Relaxed surfaces of LiV3O4 (Pm-3m)

Miller indices refer to the conventional cell with roughly a = 4.2 Å. A slab's termination, or an adsorbate's site, needn't be the most stable one. Unless it was free, the lattice is the bulk crystal's, which may come from another functional.

A (100) slab (4 Li, 16 O and 12 V atoms), relaxed in r2SCAN with the first 16 atoms held:
32
Lattice="4.1706 0 0 0 4.1706 0 0 0 29.4389" pbc="T T F"
O 2.085 0 11.477
Li 0 0 11.569
V 2.085 2.085 11.569
O 0 2.085 11.661
V 2.085 0 13.569
O 0 0 13.667
O 2.085 2.085 13.667
V 0 2.085 13.765
O 2.085 0 15.674
Li 0 0 15.766
V 2.085 2.085 15.766
O 0 2.085 15.858
V 2.085 0 17.766
O 0 0 17.864
O 2.085 2.085 17.864
V 0 2.085 17.962
O 2.085 0 7.333
Li 0 0 7.402
V 2.085 2.085 7.378
O 0 2.085 7.521
V 2.085 0 9.377
O 2.085 2.085 9.435
O 0 0 9.491
V 0 2.085 9.556
Li 0 0 19.934
O 2.085 0 19.874
V 2.085 2.085 19.976
O 0 2.085 20.077
V 2.085 0 21.917
V 0 2.085 22.107
O 2.085 2.085 22.105
O 0 0 22.212

A (210) slab (6 Li, 24 O and 18 V atoms, net moment 1.9 μB), relaxed in r2SCAN with the first 20 atoms held:
48
Lattice="4.1706 0 0 0 9.3726 0 0 0 25.7648" pbc="T T F"
V 0 0.863 10.971
O 2.085 0.951 11.015
O 0 5.638 11.015
V 2.085 5.726 11.059
O 0 2.748 11.908
V 2.085 2.83 11.949
Li 0 7.517 11.949
O 2.085 7.599 11.99
V 0 4.622 12.839
O 0 0.023 12.882
V 2.085 0.111 12.926
O 2.085 4.71 12.882
Li 0 1.903 13.816
O 0 6.506 13.775
V 2.085 6.589 13.816
O 2.085 1.985 13.857
O 0 3.782 14.75
V 0 8.38 14.706
O 2.085 8.468 14.75
V 2.085 3.87 14.794
O 0 7.601 7.475
V 2.085 7.753 7.526
Li 0 0.1 8.261
O 2.085 0.145 8.285
V 2.085 4.401 8.26
O 0 4.718 8.254
V 0 6.443 9.044
V 2.085 1.928 9.1
O 2.085 6.522 9.112
O 0 1.813 9.26
Li 0 3.69 10.023
O 2.085 3.796 10.132
O 0 8.391 10.108
V 2.085 8.439 10.089
O 0 0.9 15.649
Li 0 5.672 15.587
V 2.085 0.991 15.731
O 2.085 5.757 15.697
V 0 2.806 16.499
O 2.085 2.867 16.656
O 0 7.512 16.676
V 2.085 7.511 16.812
V 2.085 4.761 17.441
Li 0 9.33 17.369
O 2.085 9.328 17.391
O 0 4.531 17.625
V 0 6.368 18.311
O 2.085 6.508 18.514

A (210) slab (6 Li, 24 O and 18 V atoms, net moment 0.1 μB), relaxed in r2SCAN with the first 20 atoms held:
48
Lattice="4.1706 0 0 0 9.3726 0 0 0 25.8521" pbc="T T F"
V 0 8.38 11.015
O 0 3.782 11.059
V 2.085 3.87 11.102
O 2.085 8.468 11.059
O 0 0.892 11.951
V 2.085 0.975 11.992
Li 0 5.661 11.992
O 2.085 5.743 12.033
V 0 2.766 12.882
O 2.085 2.854 12.926
O 0 7.54 12.926
V 2.085 7.628 12.97
O 0 4.651 13.819
Li 0 0.047 13.86
O 2.085 0.129 13.901
V 2.085 4.733 13.86
V 0 6.524 14.75
O 0 1.926 14.794
V 2.085 2.014 14.837
O 2.085 6.612 14.794
O 2.085 1.063 7.258
V 0 1.105 7.472
O 0 2.947 7.989
V 2.085 2.812 8.284
Li 0 7.534 8.404
O 2.085 7.587 8.463
O 0 0.029 9.123
V 2.085 0.066 9.11
V 0 4.562 9.213
O 2.085 4.702 9.159
O 2.085 1.978 10.129
O 0 6.48 10.066
V 2.085 6.584 10.067
Li 0 1.875 10.254
O 0 8.42 15.639
V 2.085 8.479 15.671
Li 0 3.839 15.845
O 2.085 3.895 15.775
O 0 5.728 16.562
V 0 0.949 16.706
O 2.085 0.969 16.741
V 2.085 5.671 16.748
O 0 2.678 17.497
Li 0 7.472 17.512
O 2.085 7.519 17.507
V 2.085 2.995 17.56
V 2.085 9.183 18.428
O 0 9.283 18.378

A (320) slab (10 Li, 40 O and 30 V atoms, net moment 0.3 μB), relaxed in r2SCAN with the first 32 atoms held:
80
Lattice="4.1706 0 0 0 15.0663 0 0 0 26.8345" pbc="T T F"
V 0 13.324 11.341
O 0 5.845 11.422
O 2.085 13.378 11.422
V 2.085 5.9 11.504
O 0 8.695 11.927
Li 0 1.213 12.003
V 2.085 8.746 12.003
O 2.085 1.264 12.08
V 0 4.059 12.503
O 2.085 4.113 12.584
O 0 11.647 12.584
V 2.085 11.701 12.666
O 0 14.496 13.089
Li 0 7.014 13.165
O 2.085 7.065 13.241
V 2.085 14.547 13.165
O 0 2.382 13.746
V 0 9.86 13.664
O 2.085 9.915 13.746
V 2.085 2.436 13.827
O 0 5.231 14.25
V 2.085 5.282 14.327
Li 0 12.816 14.327
O 2.085 12.867 14.403
V 0 0.595 14.826
O 2.085 0.65 14.908
O 0 8.183 14.908
V 2.085 8.238 14.989
O 0 11.033 15.412
Li 0 3.551 15.488
V 2.085 11.084 15.488
O 2.085 3.602 15.565
V 2.085 0.327 7.483
O 0 0.45 7.468
O 0 3.398 8.026
V 2.085 3.692 8.058
V 2.085 6.249 8.488
O 0 6.418 8.575
Li 0 13.878 8.617
O 2.085 13.886 8.685
V 0 1.72 8.933
O 2.085 1.706 9.006
O 0 9.261 9.214
V 2.085 9.52 9.233
Li 0 4.676 9.633
V 2.085 12.166 9.61
O 0 12.244 9.706
O 2.085 4.708 9.789
V 0 7.558 10.099
O 2.085 7.558 10.205
O 0 0.05 10.29
V 2.085 0.088 10.366
O 0 2.841 10.745
V 2.085 2.905 10.832
Li 0 10.511 10.776
O 2.085 10.571 10.916
V 0 6.403 15.976
O 2.085 6.423 16.109
O 0 13.945 16.063
V 2.085 13.96 16.16
Li 0 9.318 16.54
O 0 1.771 16.594
V 2.085 1.872 16.716
O 2.085 9.432 16.741
V 0 12.134 17.109
O 2.085 12.279 17.227
O 0 4.723 17.28
V 2.085 4.645 17.365
Li 0 0.074 17.58
O 2.085 0.108 17.611
O 0 7.627 17.791
V 2.085 7.639 17.883
V 0 2.964 18.197
O 2.085 2.981 18.433
V 2.085 10.588 18.452
O 0 10.761 18.616
Li 0 5.938 18.804
O 2.085 5.938 18.8
V 0 8.936 19.325
O 2.085 8.872 19.52

A (320) slab (10 Li, 40 O and 30 V atoms, net moment 0.9 μB), relaxed in r2SCAN with the first 32 atoms held:
80
Lattice="4.1706 0 0 0 15.0663 0 0 0 25.7543" pbc="T T F"
O 0 2.893 10.765
V 2.085 2.944 10.842
Li 0 10.478 10.842
O 2.085 10.529 10.918
V 0 13.324 11.341
O 0 5.845 11.422
O 2.085 13.378 11.422
V 2.085 5.9 11.504
O 0 8.695 11.927
Li 0 1.213 12.003
V 2.085 8.746 12.003
O 2.085 1.264 12.08
V 0 4.059 12.503
O 2.085 4.113 12.584
O 0 11.647 12.584
V 2.085 11.701 12.666
O 0 14.496 13.089
Li 0 7.014 13.165
O 2.085 7.065 13.241
V 2.085 14.547 13.165
O 0 2.382 13.746
V 0 9.86 13.664
O 2.085 9.915 13.746
V 2.085 2.436 13.827
O 0 5.231 14.25
V 2.085 5.282 14.327
Li 0 12.816 14.327
O 2.085 12.867 14.403
V 0 0.595 14.826
O 2.085 0.65 14.908
O 0 8.183 14.908
V 2.085 8.238 14.989
Li 0 7.865 7.433
V 2.085 0.403 7.499
O 0 0.509 7.468
O 2.085 7.977 7.538
O 0 3.45 8.019
V 2.085 3.768 8.028
V 0 10.874 8.014
O 2.085 11.053 7.965
V 2.085 6.377 8.462
O 0 6.397 8.61
Li 0 14.021 8.67
O 2.085 13.987 8.726
V 0 1.777 8.941
O 2.085 1.767 9.022
O 0 9.21 9.084
V 2.085 9.312 9.062
O 0 12.174 9.526
Li 0 4.684 9.617
V 2.085 12.205 9.636
O 2.085 4.732 9.766
O 0 0.116 10.282
V 0 7.479 10.251
O 2.085 7.553 10.264
V 2.085 0.123 10.376
Li 0 3.582 15.428
O 0 11.054 15.425
O 2.085 3.626 15.541
V 2.085 11.118 15.471
O 2.085 6.431 16.07
V 0 6.466 16.056
O 0 13.91 16.143
V 2.085 13.985 16.169
O 0 1.805 16.609
V 2.085 1.888 16.699
O 2.085 9.417 16.716
Li 0 9.298 16.771
V 0 12.091 17.01
O 0 4.752 17.134
O 2.085 12.275 17.22
V 2.085 4.71 17.309
Li 0 0.12 17.633
O 2.085 0.134 17.617
O 0 7.559 17.63
V 2.085 7.721 17.849
V 0 3.084 18.173
O 2.085 3.086 18.425
V 2.085 10.49 18.409
O 0 10.791 18.359
